Relaxed structures from a DFT study of an O vacancy near the interface of Al2O3 on Al0.25Ga0.75N(0001)

They can include metastable forms and reference structures, such as a clean host or a free molecule. Learned potentials proposed many of the starting structures, and made any amorphous part.

A periodic cell (Al71Ga56H4N75O78), relaxed in HSE06:
284
Lattice="11.4785 0 0 -0.4415 11.47 0 -0.3357 -0.4538 23.5157" pbc="T T T"
N 3.489 0.888 0.018
N 5.573 3.183 0.047
N 2.524 4.002 0.122
N 10.947 4.797 0.122
N 7.838 5.497 0.072
N 0.799 10.091 0.064
N 0.353 1.685 0.208
N 8.72 2.4 0.158
N 4.705 6.293 0.208
N 6.915 8.595 0.19
N 6.531 0.166 0.325
N 1.73 7.084 0.287
N 10.036 7.846 0.326
N 3.943 9.332 0.258
N 9.111 10.924 0.33
Al 5.17 1.462 0.734
Ga 2.18 2.182 0.729
Ga 7.343 3.722 0.694
Ga 10.471 3.008 0.759
Ga 4.315 4.467 0.772
Ga 1.218 5.257 0.813
Ga 9.565 6.003 0.813
Ga 6.533 6.765 0.785
Ga 2.562 10.627 0.764
Ga 10.953 11.341 0.812
Al 8.279 0.721 0.887
Al 3.482 7.576 0.854
Ga 0.35 8.354 0.858
Ga 8.662 9.095 0.902
Al 5.66 9.838 0.868
N 5.165 1.398 2.678
N 2.148 2.173 2.705
N 10.508 2.973 2.711
N 7.391 3.729 2.693
N 4.309 4.494 2.731
N 6.515 6.802 2.739
N 3.392 7.564 2.739
N 2.545 10.672 2.724
N 8.235 0.685 2.765
N 1.234 5.305 2.765
N 9.605 6.017 2.767
N 0.386 8.31 2.799
N 8.718 9.093 2.817
N 5.653 9.894 2.752
N 10.942 11.373 2.754
Al 6.495 0.186 3.344
Al 3.437 0.935 3.341
Ga 5.631 3.198 3.328
Ga 0.359 1.701 3.358
Ga 8.727 2.479 3.36
Ga 2.545 3.98 3.352
Ga 10.942 4.751 3.386
Ga 7.824 5.506 3.363
Ga 4.747 6.287 3.359
Al 1.677 7.048 3.381
Ga 10.06 7.809 3.389
Ga 6.946 8.581 3.41
Ga 3.862 9.369 3.355
Ga 0.803 10.119 3.401
Ga 9.156 10.891 3.398
N 6.515 0.182 5.245
N 3.4 0.901 5.258
N 0.308 1.726 5.315
N 8.777 2.481 5.318
N 5.639 3.22 5.287
N 2.543 3.981 5.305
N 10.922 4.711 5.345
N 7.805 5.549 5.315
N 4.792 6.319 5.314
N 1.664 7.039 5.28
N 10.028 7.842 5.34
N 3.836 9.389 5.305
N 0.82 10.131 5.345
N 6.983 8.566 5.358
N 9.165 10.841 5.351
Ga 8.279 0.685 5.93
Ga 5.172 1.433 5.906
Ga 2.093 2.197 5.948
Al 10.499 2.961 5.95
Ga 7.411 3.74 5.927
Ga 4.319 4.516 5.905
Ga 9.596 6.028 5.93
Al 6.527 6.812 5.918
Ga 3.43 7.583 5.928
Ga 0.343 8.33 5.936
Al 8.724 9.088 5.942
Ga 5.63 9.871 5.922
Al 2.547 10.635 5.926
Ga 11.383 -0.077 5.962
Ga 1.219 5.257 5.952
N 4.275 4.511 7.848
N 6.535 6.818 7.801
N 8.74 9.101 7.84
N 2.563 10.613 7.826
N -0.063 -0.046 7.918
N 8.278 0.712 7.889
N 5.158 1.45 7.858
N 2.056 2.235 7.925
N 10.496 2.909 7.861
N 7.436 3.71 7.878
N 1.25 5.23 7.927
N 9.612 6.014 7.87
N 3.44 7.623 7.883
N 0.347 8.318 7.883
N 5.582 9.88 7.868
Ga 5.628 3.241 8.444
Ga 6.497 0.192 8.51
Ga 3.393 0.928 8.509
Al 0.328 1.693 8.543
Al 8.744 2.456 8.464
Al 2.575 3.978 8.481
Ga 10.906 4.723 8.503
Ga 7.827 5.541 8.496
Ga 4.784 6.313 8.459
Ga 1.681 7.057 8.503
Ga 10.054 7.798 8.499
Ga 6.946 8.613 8.48
Al 3.855 9.386 8.469
Ga 0.803 10.099 8.527
Ga 9.187 10.891 8.499
N 8.776 2.472 10.348
N 5.605 3.275 10.382
N 2.658 3.987 10.391
N 7.801 5.548 10.431
N 4.807 6.301 10.38
N 10.06 7.766 10.446
N 6.917 8.726 10.412
N 3.844 9.425 10.367
N 9.21 10.891 10.445
N 6.451 0.215 10.476
N 3.363 0.897 10.48
N 0.303 1.682 10.496
N 10.884 4.701 10.477
N 1.697 7.034 10.477
N 0.84 10.047 10.489
Ga 7.408 3.731 10.917
Ga 1.241 5.207 10.888
Ga 3.504 7.603 10.947
Ga 5.118 1.522 11.023
Al 10.459 2.934 11.038
Al 4.395 4.577 10.978
Ga 8.738 9.116 10.981
Al 5.572 9.925 11.012
Ga 8.277 0.693 11.059
Ga 2.083 2.238 11.063
Ga 9.534 6.009 11.139
Ga 0.338 8.258 11.132
Al 2.537 10.605 11.094
Ga -0.069 -0.19 11.18
Ga 6.524 6.905 11.249
H 8.314 0.701 12.599
O 1.187 4.998 12.721
O 7.337 3.359 12.751
O 4.736 4.75 12.756
O 3.875 7.485 12.771
O 9.008 8.892 12.811
O 5.248 9.918 12.76
O 4.736 2.004 12.854
O 10.412 2.983 12.864
O 2.53 10.774 12.888
O 1.877 2.437 12.989
O 8.983 6.093 13.005
O 0.227 7.853 13.025
O -0.29 10.676 12.978
Al 7.974 7.559 13.317
Al 5.698 3.365 13.625
Al 8.77 2.863 13.746
Al 0.511 3.578 13.664
Al 3.975 6.019 13.778
Al 0.833 6.371 13.784
Al 5.145 8.379 13.767
Al 4.07 10.828 13.878
Al 3.318 2.161 13.982
Al 10.519 9.091 13.951
Al 1.095 11.088 14.147
O 8.717 1.289 14.62
O -0.361 5.328 14.575
O 6.931 8.491 14.589
O 2.413 6.182 14.656
O 5.585 0.402 14.821
O 4.151 3.524 14.846
Al 9.338 5.746 14.787
O 5.117 6.809 14.837
O 3.175 0.635 14.946
O 4.157 9.366 14.916
O 9.038 3.972 15.045
O 9.724 7.604 15.016
O 0.472 0.773 15.053
O 6.702 2.909 15.083
O 0.749 9.614 15.12
O 9.467 10.187 15.063
Al 10.192 0.43 15.232
Al 7.078 1.085 15.425
O 0.847 3.335 15.395
O 7.508 5.84 15.483
Al 7.993 9.508 15.714
Al 6.515 7.223 15.964
Al 7.519 4.137 16.169
Al -0.142 4.722 16.314
Al 4.568 0.754 16.363
Al 2.335 6.335 16.431
O 7.262 10.955 16.353
Al 0.559 1.915 16.548
Al 4.36 3.853 16.587
Al 3.995 9.04 16.613
O 10.329 1.267 16.758
O 9.723 5.693 16.811
O 2.495 8.084 16.757
Al 0.974 9.109 16.774
O 0.72 6.117 16.866
Al 9.661 7.483 16.889
O 7.962 8.154 16.866
O 6.201 1.324 17.035
O 3.84 2.25 17.13
O 5.937 4.424 17.22
O 5.301 7.927 17.185
O 3.27 5.105 17.281
O 10.797 8.799 17.315
O 3.966 10.678 17.322
O -0.212 3.398 17.543
O 8.494 3.69 17.659
Al 7.197 0.231 17.895
Al 9.619 2.369 17.932
O 1.521 1.32 17.991
O 1.565 9.808 18.359
Al 9.077 5.239 18.547
O 8.508 1.072 18.612
Al 3.261 2.231 18.805
O 9.717 7.124 18.847
Al 5.072 7.579 18.922
Al 5.888 4.546 19.044
Al 10.277 9.21 18.988
Al 1.522 -0.086 19.105
O 5.914 10.699 19.084
O 2.099 3.589 19.207
Al 2.927 5.215 19.244
O 3.748 8.735 19.229
O 8.679 10.007 19.214
Al 4.095 10.58 19.229
O -0.633 10.923 19.202
Al 0.267 3.369 19.33
O 4.647 5.921 19.29
O 1.684 6.561 19.348
O 3.397 0.53 19.481
O 10.549 2.063 19.474
O 4.777 3.201 19.524
O 10.64 4.848 19.478
Al 1.946 8.365 19.515
Al 9.845 0.392 19.567
O 7.526 5.114 19.57
Al -0.192 6.573 19.682
Al 7.108 9.6 19.737
O 6.488 8.011 19.799
O 0.119 8.423 19.956
O 1.586 -0.349 21.023
O 6.706 2.012 21.224
O 0.539 3.536 21.214
O 3.04 5.038 21.171
O 3.984 10.526 21.188
O 9.272 0.525 21.288
O 2.053 8.588 21.334
O 3.4 2.207 21.433
Al 5.215 2.861 21.421
O 5.783 4.684 21.423
O 10.799 6.283 21.449
O 8.929 3.767 21.479
Al 7.582 5.042 21.514
O 7.229 9.667 21.502
Al 3.18 0.378 21.551
O 8.007 6.84 21.605
O 4.815 7.559 21.597
O 10.016 9.194 21.62
Al 0.475 9.515 21.628
Al 10.584 4.465 21.724
Al 8.32 2.04 21.779
Al 2.231 3.557 21.753
Al 6.614 7.986 21.762
Al 4.459 5.813 21.857
Al 3.666 8.922 21.91
Al 9.619 7.457 22.016
Al 8.74 10.393 22.027
H 0.012 1.209 22.704
H 6.224 -0.308 22.817
H 1.365 6.652 22.784

A periodic cell (Al142Ga112H8N150O157, charge +2), relaxed in HSE06:
569
Lattice="11.037 11.47 0 -11.92 11.47 0 -0.3357 -0.4538 23.5157" pbc="T T T"
N -8.433 12.359 0.019
N 3.046 12.356 0.019
N 5.131 14.65 0.049
N -6.347 14.654 0.049
N 2.528 4.005 0.126
N -0.532 4.795 0.123
N -3.642 5.495 0.073
N 0.801 10.089 0.062
N 2.081 15.472 0.123
N -0.975 16.268 0.127
N -4.083 16.969 0.078
N 0.356 21.566 0.075
N 0.353 1.684 0.212
N 4.708 6.297 0.215
N -4.567 8.593 0.189
N 6.917 8.596 0.197
N -0.088 13.153 0.205
N -3.201 13.871 0.16
N 8.278 13.869 0.164
N 4.261 17.761 0.208
N 1.732 7.084 0.291
N -1.445 7.845 0.333
N -7.542 9.33 0.253
N 3.944 9.33 0.265
N -2.368 10.922 0.328
N 9.112 10.925 0.344
N -5.391 11.634 0.321
N 6.09 11.633 0.333
N 1.285 18.554 0.288
N -1.885 19.317 0.337
Al -6.75 12.93 0.728
Al 4.728 12.93 0.734
Ga -9.741 13.653 0.727
Ga 1.737 13.651 0.726
Ga -4.575 15.191 0.692
Ga 6.901 15.19 0.694
Ga -1.007 3.008 0.759
Ga 1.216 5.257 0.81
Ga -1.915 6.001 0.811
Ga -4.947 6.764 0.781
Ga -8.916 10.627 0.764
Ga 2.56 10.627 0.765
Ga -0.526 11.338 0.806
Ga -1.447 14.475 0.755
Ga -7.603 15.939 0.774
Ga 3.873 15.935 0.77
Ga 0.777 16.727 0.812
Ga -2.355 17.473 0.818
Ga -5.385 18.237 0.791
Ga -0.966 22.813 0.822
Al 3.482 7.576 0.86
Ga 0.349 8.353 0.855
Ga -2.821 9.094 0.899
Ga 8.661 9.096 0.912
Al -5.823 9.836 0.86
Al 5.661 9.837 0.875
Al -3.642 12.187 0.882
Al 7.836 12.191 0.895
Al 3.038 19.045 0.851
Ga -0.09 19.826 0.861
N -0.97 2.969 2.713
N 4.309 4.493 2.737
N -4.964 6.796 2.738
N 3.394 7.561 2.75
N -5.828 9.888 2.748
N -8.934 10.667 2.726
N 2.546 10.667 2.728
N -6.756 12.862 2.674
N 4.724 12.861 2.682
N -9.773 13.639 2.704
N 1.707 13.637 2.703
N -1.409 14.438 2.709
N -4.528 15.197 2.697
N 6.949 15.194 2.695
N 3.867 15.958 2.731
N 2.949 19.029 2.739
N 1.232 5.302 2.763
N -1.875 6.011 2.767
N 6.516 6.8 2.752
N 0.386 8.306 2.797
N -2.763 9.088 2.817
N 8.716 9.089 2.832
N 5.655 9.888 2.764
N -0.535 11.368 2.751
N 10.941 11.369 2.765
N -3.685 12.15 2.761
N 7.794 12.15 2.776
N 0.792 16.771 2.764
N -2.316 17.484 2.777
N -0.057 19.776 2.804
Ga 2.54 3.975 3.341
Ga -7.617 9.364 3.347
Al -5.424 11.648 3.334
Al 6.054 11.652 3.348
Al -8.484 12.399 3.335
Al 2.996 12.4 3.34
Ga -3.189 13.94 3.348
Ga -6.288 14.659 3.314
Ga 5.19 14.662 3.322
Ga 2.102 15.443 3.345
Ga 0.359 1.698 3.357
Ga -0.537 4.746 3.381
Ga -3.655 5.501 3.357
Ga 4.747 6.284 3.362
Al 1.673 7.043 3.376
Ga -1.419 7.804 3.379
Ga -4.534 8.576 3.402
Ga 6.947 8.578 3.419
Ga 3.862 9.369 3.355
Ga 0.802 10.114 3.398
Ga -2.321 10.886 3.388
Ga 9.157 10.889 3.404
Ga -0.081 13.164 3.351
Ga 8.287 13.946 3.358
Ga -0.975 16.213 3.379
Ga -4.096 16.972 3.365
Ga 4.304 17.751 3.351
Al 1.235 18.513 3.377
Ga -1.858 19.278 3.39
Ga 0.363 21.585 3.401
N -5.403 11.64 5.238
N 0.308 1.718 5.318
N -2.7 2.471 5.321
N 2.536 3.971 5.297
N -0.555 4.703 5.344
N -3.671 5.537 5.314
N -6.689 6.308 5.312
N 4.793 6.312 5.334
N 1.66 7.032 5.278
N -1.447 7.832 5.333
N -7.643 9.382 5.301
N 3.841 9.387 5.314
N -10.656 10.123 5.35
N 0.823 10.122 5.347
N -2.309 10.832 5.343
N 6.076 11.64 5.256
N -8.52 12.362 5.255
N 2.961 12.363 5.261
N -0.131 13.186 5.312
N -3.138 13.937 5.311
N -6.28 14.674 5.276
N 5.2 14.677 5.285
N 2.099 15.441 5.301
N -0.994 16.171 5.342
N -4.115 17.011 5.332
N 1.219 18.501 5.279
N -4.495 8.556 5.356
N 6.985 8.556 5.384
N 9.167 10.832 5.365
N -1.891 19.308 5.35
Ga 2.093 2.186 5.938
Al -0.979 2.956 5.946
Ga -4.068 3.729 5.917
Ga 4.312 4.49 5.872
Ga 1.217 5.249 5.946
Ga -1.879 6.021 5.918
Al -4.952 6.799 5.905
Al 6.528 6.803 5.924
Ga -8.05 7.577 5.912
Ga 3.417 7.585 5.908
Ga 0.339 8.323 5.932
Al -2.748 9.078 5.923
Al 8.73 9.082 5.945
Ga -5.85 9.86 5.909
Ga 5.63 9.866 5.926
Al -8.929 10.626 5.922
Al 2.546 10.631 5.926
Ga -3.638 12.138 5.914
Ga 7.84 12.15 5.929
Ga -6.748 12.886 5.891
Ga 4.73 12.896 5.904
Ga 1.651 13.658 5.941
Al -1.417 14.42 5.939
Ga -4.509 15.185 5.896
Ga 3.875 15.971 5.888
Ga 0.781 16.717 5.946
Ga -2.309 17.49 5.91
Ga -0.092 19.794 5.935
Ga -0.089 -0.084 5.96
Ga -0.536 11.384 5.955
N 4.264 4.474 7.819
N -4.946 6.797 7.795
N -2.727 9.089 7.822
N -8.911 10.6 7.826
N 2.567 10.603 7.831
N -6.762 12.902 7.847
N 3.827 15.957 7.833
N -0.055 -0.056 7.924
N 2.058 2.221 7.92
N -0.981 2.903 7.861
N -4.043 3.693 7.874
N 1.253 5.223 7.93
N -1.861 6.005 7.863
N 6.532 6.801 7.853
N -8.046 7.616 7.868
N 3.424 7.627 7.871
N 0.345 8.31 7.886
N 8.741 9.091 7.868
N -5.895 9.867 7.862
N 5.595 9.866 7.9
N -0.503 11.412 7.916
N -3.638 12.162 7.877
N 7.84 12.172 7.895
N 4.72 12.905 7.862
N 1.615 13.691 7.924
N -1.42 14.369 7.855
N -4.484 15.147 7.856
N 0.809 16.69 7.929
N -2.292 17.474 7.861
N -0.094 19.781 7.89
Ga -6.72 6.29 8.408
Ga 4.712 6.273 8.354
Ga -4.517 8.606 8.428
Al -3.166 13.898 8.442
Ga -6.296 14.685 8.42
Ga 5.185 14.7 8.438
Ga -4.052 16.945 8.41
Al 0.332 1.691 8.532
Al -2.73 2.449 8.461
Al 2.565 3.958 8.473
Ga -0.572 4.716 8.503
Ga -3.638 5.516 8.463
Ga 1.667 7.05 8.504
Ga -1.426 7.786 8.499
Ga 6.96 8.628 8.452
Al -7.621 9.37 8.467
Al 3.852 9.382 8.473
Ga -10.662 10.09 8.532
Ga 0.801 10.09 8.527
Ga -2.287 10.873 8.49
Ga 9.2 10.899 8.496
Ga -5.42 11.65 8.495
Ga 6.061 11.667 8.52
Ga -8.526 12.384 8.504
Ga 2.952 12.39 8.51
Al -0.111 13.149 8.535
Al 2.131 15.432 8.475
Ga -1.003 16.175 8.498
Ga 1.243 18.516 8.5
Ga -1.851 19.252 8.497
N -2.699 2.464 10.349
N -6.709 6.267 10.33
N 4.736 6.253 10.296
N -3.139 13.925 10.325
N 2.657 3.975 10.389
N -3.663 5.525 10.413
N -1.414 7.75 10.448
N -4.537 8.681 10.364
N -7.623 9.406 10.369
N 3.857 9.419 10.378
N -2.271 10.87 10.44
N 9.222 10.884 10.444
N -6.313 14.726 10.359
N 5.162 14.727 10.38
N 2.205 15.443 10.389
N -4.099 16.963 10.393
N 0.308 1.69 10.483
N -0.593 4.699 10.479
N 1.707 7.029 10.492
N -10.621 10.039 10.505
N 0.841 10.037 10.493
N -5.46 11.667 10.465
N 6.026 11.658 10.488
N -8.555 12.359 10.478
N 2.926 12.357 10.484
N -0.14 13.143 10.49
N -1.056 16.167 10.483
N 1.256 18.491 10.477
N -1.853 19.216 10.456
Ga 6.493 6.792 10.642
N 6.927 8.639 10.553
Ga -4.075 3.71 10.917
Ga 1.239 5.197 10.895
Ga -4.973 6.851 10.949
Ga 3.498 7.609 10.94
Ga -4.516 15.134 10.9
Ga 0.795 16.666 10.888
Al -1.016 2.936 11.04
Al 4.384 4.529 10.97
Ga -7.975 7.586 10.97
Ga -2.734 9.092 10.995
Ga 8.805 9.116 10.994
Al -5.875 9.888 10.973
Ga -3.636 12.142 11.044
Ga -6.801 12.97 11.023
Ga 4.679 12.979 11.033
Al -1.464 14.388 11.031
Al 3.94 16.023 10.979
Ga 2.086 2.228 11.066
Ga 0.333 8.252 11.142
Al 5.555 9.929 11.063
Al -8.912 10.601 11.119
Al 2.53 10.603 11.103
Ga 7.848 12.162 11.069
Ga 1.638 13.696 11.062
Ga -2.389 17.477 11.146
Ga -0.079 19.719 11.136
Ga -1.939 6.005 11.17
Ga -11.954 11.314 11.153
Ga -0.514 11.276 11.174
H -3.588 12.218 12.583
H 7.902 12.15 12.609
O 1.204 5 12.727
O -4.874 7.31 12.718
O 4.104 7.497 12.709
O -6.104 9.866 12.716
O -4.569 14.833 12.739
O 6.893 14.814 12.749
O 4.288 16.206 12.746
O -7.101 16.27 12.718
O 0.706 16.473 12.716
O -7.595 7.459 12.772
O -2.418 8.936 12.817
O 5.261 9.973 12.808
O -7.188 13.539 12.834
O -2.674 20.526 12.805
O -1.065 2.984 12.866
O -8.829 10.821 12.92
O 2.532 10.764 12.893
O 4.293 13.459 12.866
O -1.523 14.434 12.856
O 1.875 2.435 12.987
O -2.469 6.095 13.005
O 0.243 7.867 13.04
O -0.281 10.713 12.983
O -11.617 10.84 12.971
O 1.428 13.909 12.985
O -3.101 17.669 12.988
O -0.171 19.376 13.065
Al -3.325 7.622 13.551
Al 5.251 14.843 13.629
Al -6.203 14.857 13.615
Al -2.708 2.863 13.744
Al 0.509 3.588 13.675
Al -6.14 8.251 13.689
Al -3.161 14.269 13.732
Al 0.053 15.042 13.653
Al -3.393 19.252 13.686
Al 4.059 6.046 13.764
Al 0.85 6.378 13.79
Al 5.147 8.478 13.844
Al -7.253 10.688 13.807
Al 3.549 17.485 13.796
Al 0.383 17.839 13.802
Al -0.924 9.161 13.949
Al 4.045 10.901 13.915
Al -1.139 20.833 13.913
Al -8.589 13.696 13.983
Al 2.868 13.655 13.986
Al 1.101 11.116 14.157
Al -10.262 11.278 14.202
O 7.048 8.506 14.505
O -0.865 16.79 14.538
O -0.356 5.327 14.562
O 2.482 6.253 14.597
O -3.229 12.715 14.619
O 8.267 12.765 14.629
O 1.964 17.631 14.643
O -4.506 8.536 14.746
Al -2.135 5.702 14.794
O 5.19 6.878 14.814
O -6.392 11.862 14.797
O 3.701 15.006 14.849
O -7.76 15.087 14.821
Al -2.644 17.115 14.844
O -6.369 6.748 14.912
O -7.209 9.282 14.858
O 5.147 11.906 14.865
O 2.734 12.109 14.93
O -1.863 7.596 14.98
O 4.163 9.426 14.964
O -8.839 12.255 15.018
O -2.929 15.377 15.038
O -2.256 19.016 15.026
O 0.446 0.84 15.076
O -2.445 3.954 15.055
O 0.732 9.623 15.11
O -2.002 10.181 15.115
O 9.521 10.212 15.079
O 0.025 12.257 15.065
O -5.247 14.348 15.074
O 6.252 14.403 15.093
O 0.344 21.202 15.109
Al -1.736 11.898 15.253
Al 9.745 11.95 15.272
O 0.881 3.376 15.404
Al -4.878 12.519 15.425
O 0.398 14.823 15.384
O -3.94 5.855 15.527
Al 6.637 12.6 15.453
O -4.425 17.269 15.546
Al -3.472 9.525 15.833
Al 8.031 9.574 15.772
Al -4.967 7.226 16.011
Al 6.553 7.229 15.977
Al -3.971 4.153 16.19
Al -4.448 15.552 16.198
Al -0.105 4.757 16.319
Al -7.411 12.233 16.348
Al -0.564 16.2 16.303
Al 2.377 6.381 16.386
O -4.224 10.986 16.395
O 7.28 10.996 16.387
Al 4.146 12.262 16.402
Al 1.904 17.834 16.41
Al 0.57 1.961 16.568
Al -7.444 9.03 16.551
Al 0.114 13.4 16.556
Al -7.578 15.346 16.585
Al 3.91 15.355 16.591
O -8.975 8.118 16.706
O 2.518 8.119 16.738
Al 4.007 9.081 16.67
O -1.153 1.307 16.791
O -1.712 5.694 16.812
O 0.744 6.201 16.759
Al 0.969 9.099 16.765
O -1.599 12.756 16.761
O -2.192 17.13 16.789
O 0.262 17.648 16.778
O -3.943 19.64 16.849
Al 0.554 20.612 16.761
Al -1.829 7.472 16.908
Al -2.245 18.921 16.927
O -3.491 8.16 16.972
O -5.766 12.79 17.021
O 5.777 12.834 17.068
O 3.396 13.745 17.136
O -8.094 13.754 17.128
O -6.174 7.94 17.218
O 5.327 7.946 17.18
O -5.998 15.872 17.235
O 5.488 15.908 17.235
O 3.269 5.144 17.259
O -0.686 8.786 17.304
O -7.539 10.665 17.282
O 2.803 16.593 17.283
O -1.118 20.273 17.275
O 3.986 10.722 17.354
O -0.639 14.884 17.541
O -0.186 3.438 17.552
O -2.98 3.719 17.671
O -3.435 15.149 17.664
Al -4.757 11.74 17.921
Al 6.762 11.742 17.938
Al -2.305 13.839 17.944
Al -1.856 2.407 17.961
O -10.397 12.818 18.005
O 1.081 12.797 17.987
O 1.559 9.812 18.343
O -9.928 9.817 18.357
Al -2.397 5.257 18.567
O -3.427 12.557 18.629
O 8.073 12.579 18.647
Al -2.85 16.689 18.551
Al -8.652 13.717 18.812
Al 2.826 13.715 18.821
O -2.211 18.565 18.806
O -1.754 7.116 18.86
Al -6.424 7.587 18.944
Al 5.083 7.587 18.924
Al -1.205 9.217 18.981
Al -1.618 20.729 18.953
O -5.586 10.7 19.081
O 5.929 10.715 19.106
Al -10.386 11.405 19.108
Al 1.079 11.388 19.097
Al -6.038 16.014 19.062
Al 5.442 16.024 19.064
O 2.113 3.615 19.202
Al 2.923 5.241 19.244
O -7.756 8.733 19.247
O 3.755 8.751 19.196
O -2.802 10.018 19.224
O 8.69 10.013 19.188
Al -7.404 10.57 19.212
O -0.636 10.93 19.182
O 1.657 15.066 19.212
Al 2.471 16.698 19.248
O -1.068 22.427 19.183
Al 0.286 3.389 19.341
O 4.647 5.929 19.28
O 1.672 6.575 19.326
Al 4.109 10.6 19.258
Al -0.173 14.841 19.335
O 4.192 17.393 19.298
O 1.217 18.036 19.324
O -0.914 2.09 19.487
O -0.832 4.858 19.496
Al 1.946 8.379 19.506
O -8.523 12.002 19.465
O 2.954 12.009 19.49
O -1.368 13.533 19.471
O -7.138 14.666 19.536
O 4.339 14.669 19.533
O -1.285 16.316 19.476
Al 1.483 19.839 19.518
O -3.954 5.124 19.58
Al -2.08 11.861 19.57
Al 9.419 11.893 19.581
O -4.396 16.584 19.57
Al -0.192 6.587 19.708
Al -4.379 9.604 19.732
Al 7.127 9.608 19.742
Al -0.651 18.046 19.683
O -5.002 8.017 19.811
O 6.499 8.022 19.797
O -0.349 19.896 19.933
O 0.118 8.437 19.955
O -10.339 11.128 21.021
O 1.141 11.12 21.016
O 0.551 3.549 21.218
O 3.041 5.056 21.172
O -7.513 10.525 21.185
O 3.983 10.527 21.192
O -5.213 13.484 21.227
O 6.264 13.477 21.23
O 0.093 15.01 21.216
O 2.584 16.521 21.173
O -9.453 8.585 21.336
O 2.06 8.591 21.324
O -2.642 12 21.292
O 8.844 12 21.297
O -8.523 13.678 21.43
O 2.954 13.682 21.436
Al -6.703 14.329 21.425
Al 4.775 14.329 21.428
O -6.137 16.16 21.42
O 5.337 16.154 21.421
O -1.131 17.758 21.445
O -2.55 3.769 21.482
Al -3.899 5.047 21.52
O -0.675 6.293 21.464
O -4.256 9.675 21.5
O 7.248 9.668 21.506
O -2.993 15.24 21.481
Al -4.338 16.516 21.52
O -3.474 6.845 21.61
O -6.675 7.56 21.597
O 4.819 7.566 21.593
O -1.464 9.196 21.623
Al 0.473 9.515 21.625
Al -8.743 11.849 21.556
Al 2.73 11.852 21.552
O -3.911 18.314 21.608
O -1.895 20.673 21.635
Al 0.025 20.998 21.643
Al -0.893 4.468 21.724
Al -1.339 15.937 21.73
Al 2.24 3.568 21.759
Al -4.87 7.992 21.759
Al 6.619 7.992 21.767
Al -3.598 13.511 21.781
Al 7.878 13.514 21.785
Al 1.786 15.033 21.755
Al 4.461 5.82 21.865
Al -7.829 8.92 21.902
Al 3.666 8.924 21.92
Al 4.011 17.285 21.856
Al -1.866 7.462 22.023
Al -2.741 10.393 22.024
Al 8.75 10.4 22.043
Al -2.303 18.934 22.027
H 0.009 1.205 22.708
H -0.431 12.677 22.702
H 1.37 6.653 22.787
H -5.696 11.158 22.813
H 5.787 11.16 22.825
H 0.92 18.124 22.785
